Relaxed surfaces of Y2GaNi3 (R-3m)

Miller indices refer to the conventional cell with roughly a = 5.2 Å, c = 12.2 Å. A slab's termination, or an adsorbate's site, needn't be the most stable one. Unless it was free, the lattice is the bulk crystal's, which may come from another functional.

A (20-25) slab with N added as an adsorbate (10 Ga, 1 N, 30 Ni and 20 Y atoms), relaxed in RPBE with the first 35 atoms held:
61
Lattice="5.3229 0 0 0 22.6174 0 0 0 23.7564" pbc="T T F"
Ga 0 0.35 6.616
Y 0 5.027 6.727
Y 2.661 16.415 6.742
Ni 0 7.74 7.351
Ni 2.661 19.014 7.444
Y 0 19.512 7.549
Ni 1.381 2.103 7.556
Ni 3.942 2.103 7.556
Y 2.661 21.919 7.61
Y 2.661 8.143 7.689
Ni 1.34 13.361 7.684
Ni 3.983 13.361 7.684
Y 0 10.652 7.755
Ga 2.661 4.155 8.098
Ga 0 15.442 8.084
Ni 1.318 6.059 8.992
Ni 4.005 6.059 8.992
Ni 2.661 11.7 8.964
Ni 1.339 17.383 9.001
Ni 3.984 17.383 9.001
Ni 0 0.405 9.074
Y 0 3.364 9.614
Y 2.661 14.692 9.617
Ga 0 8.235 9.691
Ga 2.661 19.637 9.743
Y 2.661 1.433 10.106
Y 0 12.77 10.162
Ni 2.661 4.567 10.628
Ni 1.324 10.198 10.555
Ni 3.999 10.198 10.555
Ni 0 15.876 10.628
Ni 1.324 21.553 10.701
Ni 3.999 21.553 10.701
Y 0 18.981 11.094
Y 2.661 7.701 11.151
Ga 2.662 12.106 11.514
Ga 5.321 0.897 11.562
Y 5.318 5.765 11.614
Y 2.665 17.044 11.605
Ni 5.319 8.727 12.18
Ni 1.347 14.35 12.249
Ni 1.283 3.076 12.257
Ni 3.985 3.073 12.295
Ni 3.979 14.351 12.251
Ni 2.681 19.98 12.296
Ga 2.642 4.989 13.132
Ga 0.004 16.266 13.161
Y 2.687 0.668 13.411
Y 2.655 9.829 13.647
Ni 1.392 18.266 13.599
Ni 3.965 18.286 13.595
Ni 1.364 7.024 13.699
Ni 3.945 7.018 13.696
Y 5.32 12.239 13.703
Y 0.156 20.941 13.718
Ni 2.659 12.739 13.817
Ni 0.017 1.552 13.901
Y 5.291 4.241 14.526
Y 2.666 15.369 14.511
N 0.889 0.14 14.579
Ga 5.314 8.779 14.636

A (20-25) slab with N added as an adsorbate (10 Ga, 1 N, 30 Ni and 20 Y atoms), relaxed in RPBE with the first 35 atoms held:
61
Lattice="5.3229 0 0 0 22.6174 0 0 0 23.7564" pbc="T T F"
Ga 0 0.35 6.616
Y 0 5.027 6.727
Y 2.661 16.415 6.742
Ni 0 7.74 7.351
Ni 2.661 19.014 7.444
Y 0 19.512 7.549
Ni 1.381 2.103 7.556
Ni 3.942 2.103 7.556
Y 2.661 21.919 7.61
Y 2.661 8.143 7.689
Ni 1.34 13.361 7.684
Ni 3.983 13.361 7.684
Y 0 10.652 7.755
Ga 2.661 4.155 8.098
Ga 0 15.442 8.084
Ni 1.318 6.059 8.992
Ni 4.005 6.059 8.992
Ni 2.661 11.7 8.964
Ni 1.339 17.383 9.001
Ni 3.984 17.383 9.001
Ni 0 0.405 9.074
Y 0 3.364 9.614
Y 2.661 14.692 9.617
Ga 0 8.235 9.691
Ga 2.661 19.637 9.743
Y 2.661 1.433 10.106
Y 0 12.77 10.162
Ni 2.661 4.567 10.628
Ni 1.324 10.198 10.555
Ni 3.999 10.198 10.555
Ni 0 15.876 10.628
Ni 1.324 21.553 10.701
Ni 3.999 21.553 10.701
Y 0 18.981 11.094
Y 2.661 7.701 11.151
Ga 2.668 12.112 11.516
Ga 0.015 0.842 11.605
Y 0.01 5.763 11.65
Y 2.633 17.039 11.632
Ni 0.001 8.724 12.183
Ni 2.662 20.042 12.201
Ni 1.363 3.054 12.263
Ni 4.053 3.064 12.26
Ni 1.304 14.38 12.261
Ni 3.94 14.386 12.277
Ga 2.687 4.967 13.161
Ga 5.228 16.34 13.156
Y 2.819 0.995 13.571
Y 2.64 9.834 13.64
Ni 1.386 7.026 13.701
Ni 3.938 7.033 13.694
Y 5.283 12.243 13.705
Ni 1.289 18.262 13.725
Ni 2.612 12.748 13.814
Ni 3.872 18.526 13.752
Y 0.387 20.98 13.766
Ni 0.151 1.361 13.922
N 2.405 19.728 14.009
Y 0.04 4.063 14.525
Y 2.562 15.372 14.522
Ga 5.31 8.78 14.638

A (20-25) slab (10 Ga, 30 Ni and 20 Y atoms), relaxed in RPBE with the first 35 atoms held:
60
Lattice="5.3229 0 0 0 22.6174 0 0 0 23.7564" pbc="T T F"
Ga 0 0.35 6.616
Y 0 5.027 6.727
Y 2.661 16.415 6.742
Ni 0 7.74 7.351
Ni 2.661 19.014 7.444
Y 0 19.512 7.549
Ni 1.381 2.103 7.556
Ni 3.942 2.103 7.556
Y 2.661 21.919 7.61
Y 2.661 8.143 7.689
Ni 1.34 13.361 7.684
Ni 3.983 13.361 7.684
Y 0 10.652 7.755
Ga 2.661 4.155 8.098
Ga 0 15.442 8.084
Ni 1.318 6.059 8.992
Ni 4.005 6.059 8.992
Ni 2.661 11.7 8.964
Ni 1.339 17.383 9.001
Ni 3.984 17.383 9.001
Ni 0 0.405 9.074
Y 0 3.364 9.614
Y 2.661 14.692 9.617
Ga 0 8.235 9.691
Ga 2.661 19.637 9.743
Y 2.661 1.433 10.106
Y 0 12.77 10.162
Ni 2.661 4.567 10.628
Ni 1.324 10.198 10.555
Ni 3.999 10.198 10.555
Ni 0 15.876 10.628
Ni 1.324 21.553 10.701
Ni 3.999 21.553 10.701
Y 0 18.981 11.094
Y 2.661 7.701 11.151
Ga 2.662 12.117 11.51
Ga 0 0.898 11.568
Y 0 5.769 11.646
Y 2.661 17.063 11.638
Ni 0 8.728 12.182
Ni 1.319 3.075 12.261
Ni 4.004 3.074 12.261
Ni 1.34 14.371 12.257
Ni 3.983 14.372 12.257
Ni 2.661 20.054 12.294
Ga 2.662 4.976 13.164
Ga 0 16.311 13.173
Y 5.321 21.096 13.505
Y 2.66 0.985 13.563
Y 2.661 9.837 13.637
Ni 1.341 18.389 13.576
Ni 3.98 18.388 13.576
Ni 1.384 7.034 13.699
Ni 3.939 7.034 13.699
Y 5.322 12.256 13.718
Ni 2.661 12.742 13.81
Ni 5.322 1.389 13.907
Y 0 4.1 14.527
Y 2.661 15.348 14.514
Ga 0 8.783 14.639

A (01-15) slab with N added as an adsorbate (8 Ga, 1 N, 24 Ni and 16 Y atoms), relaxed in RPBE with the first 27 atoms held:
49
Lattice="9.1283 0 0 -3.1039 10.1832 0 0 0 24.0618" pbc="T T F"
Ni 1.917 3.367 6.823
Y 6.755 2.073 7.202
Y 5.163 7.122 7.229
Y 3.316 0.989 7.442
Ga 4.305 4.089 7.406
Y 1.717 6.115 7.375
Ga 2.885 9.231 7.472
Ni 0.477 1.604 7.802
Ni -0.276 4.02 7.784
Ni -1.121 6.709 7.841
Ni -1.823 9.084 7.855
Ni 6.542 4.755 8.562
Ni 5.036 9.902 8.592
Y 2.082 3.442 9.402
Y 0.545 8.49 9.371
Ni 5.729 0.44 9.537
Ni 5.012 2.849 9.53
Ni 4.2 5.517 9.523
Ni 3.446 7.92 9.527
Ga 1.281 0.398 9.842
Ga -0.29 5.467 9.816
Y 8.132 2.473 10.086
Y 6.596 7.582 10.097
Ni 3.438 1.023 10.769
Ni 1.853 6.155 10.793
Y 6.288 4.704 11.476
Y 4.72 9.779 11.465
Ga 5.605 1.71 11.733
Ga 3.984 6.78 11.752
Ni 1.077 1.685 12.009
Ni 0.31 4.344 12.032
Ni -0.473 6.719 12.027
Ni -1.28 9.449 12.032
Y 3.225 3.607 12.234
Y 1.586 8.872 12.155
Ni 7.93 2.481 13.001
Ni 6.171 7.484 12.967
Ni 6.552 0.621 13.747
Ni 5.581 3.139 13.799
Ni 4.779 5.556 13.784
Ni 3.89 8.316 13.778
Y 1.919 6.189 14.093
Ga -0.807 8.067 14.067
Ga 0.991 3.12 14.191
N 2.319 9.343 14.24
Y 0.2 0.103 14.288
Y -1.497 5.064 14.383
Y 3.852 0.762 14.467
Ni 3.367 3.779 14.78

A (01-15) slab with N added as an adsorbate (8 Ga, 1 N, 24 Ni and 16 Y atoms), relaxed in RPBE with the first 27 atoms held:
49
Lattice="9.1283 0 0 -3.1039 10.1832 0 0 0 24.0618" pbc="T T F"
Ni 1.917 3.367 6.823
Y 6.755 2.073 7.202
Y 5.163 7.122 7.229
Y 3.316 0.989 7.442
Ga 4.305 4.089 7.406
Y 1.717 6.115 7.375
Ga 2.885 9.231 7.472
Ni 0.477 1.604 7.802
Ni -0.276 4.02 7.784
Ni -1.121 6.709 7.841
Ni -1.823 9.084 7.855
Ni 6.542 4.755 8.562
Ni 5.036 9.902 8.592
Y 2.082 3.442 9.402
Y 0.545 8.49 9.371
Ni 5.729 0.44 9.537
Ni 5.012 2.849 9.53
Ni 4.2 5.517 9.523
Ni 3.446 7.92 9.527
Ga 1.281 0.398 9.842
Ga -0.29 5.467 9.816
Y 8.132 2.473 10.086
Y 6.596 7.582 10.097
Ni 3.438 1.023 10.769
Ni 1.853 6.155 10.793
Y 6.288 4.704 11.476
Y 4.72 9.779 11.465
Ga 5.593 1.72 11.748
Ga 4.007 6.758 11.708
Ni -1.246 9.377 11.948
Ni 1.079 1.649 12.011
Ni 0.272 4.362 12.015
Ni -0.449 6.806 12.021
Y 1.683 8.903 12.145
Y 3.213 3.677 12.181
Ni 6.26 7.447 12.926
Ni 7.844 2.426 12.982
Ni 6.394 0.443 13.705
Ni 3.99 8.258 13.692
Ni 5.565 3.184 13.786
Ni 4.816 5.574 13.76
Ga 0.959 3.114 14.097
Y 1.967 6.176 14.079
Ga -0.706 8.077 14.144
Y 3.537 0.999 14.416
Y -1.471 5.032 14.354
Y 0.15 0.059 14.497
Ni 3.35 3.857 14.745
N -0.975 9.736 15.124

A (01-15) slab (8 Ga, 24 Ni and 16 Y atoms), relaxed in RPBE with the first 27 atoms held:
48
Lattice="9.1283 0 0 -3.1039 10.1832 0 0 0 24.0618" pbc="T T F"
Ni 1.917 3.367 6.823
Y 6.755 2.073 7.202
Y 5.163 7.122 7.229
Y 3.316 0.989 7.442
Ga 4.305 4.089 7.406
Y 1.717 6.115 7.375
Ga 2.885 9.231 7.472
Ni 0.477 1.604 7.802
Ni -0.276 4.02 7.784
Ni -1.121 6.709 7.841
Ni -1.823 9.084 7.855
Ni 6.542 4.755 8.562
Ni 5.036 9.902 8.592
Y 2.082 3.442 9.402
Y 0.545 8.49 9.371
Ni 5.729 0.44 9.537
Ni 5.012 2.849 9.53
Ni 4.2 5.517 9.523
Ni 3.446 7.92 9.527
Ga 1.281 0.398 9.842
Ga -0.29 5.467 9.816
Y 8.132 2.473 10.086
Y 6.596 7.582 10.097
Ni 3.438 1.023 10.769
Ni 1.853 6.155 10.793
Y 6.288 4.704 11.476
Y 4.72 9.779 11.465
Ga 5.583 1.711 11.745
Ga 4.01 6.779 11.721
Ni 1.093 1.665 12.036
Ni 0.284 4.33 12.033
Ni -0.437 6.74 12.022
Ni -1.259 9.442 12.034
Y 3.211 3.731 12.162
Y 1.641 8.876 12.192
Ni 7.879 2.424 12.999
Ni 6.278 7.458 12.97
Ni 6.411 0.471 13.72
Ni 4.01 8.283 13.706
Ni 5.567 3.158 13.779
Ni 4.816 5.571 13.759
Y 1.975 6.188 14.119
Ga -0.696 8.13 14.088
Y 3.58 1.062 14.204
Ga 0.99 3.088 14.158
Y 0.13 0.059 14.331
Y -1.461 5.103 14.36
Ni 3.376 3.817 14.744
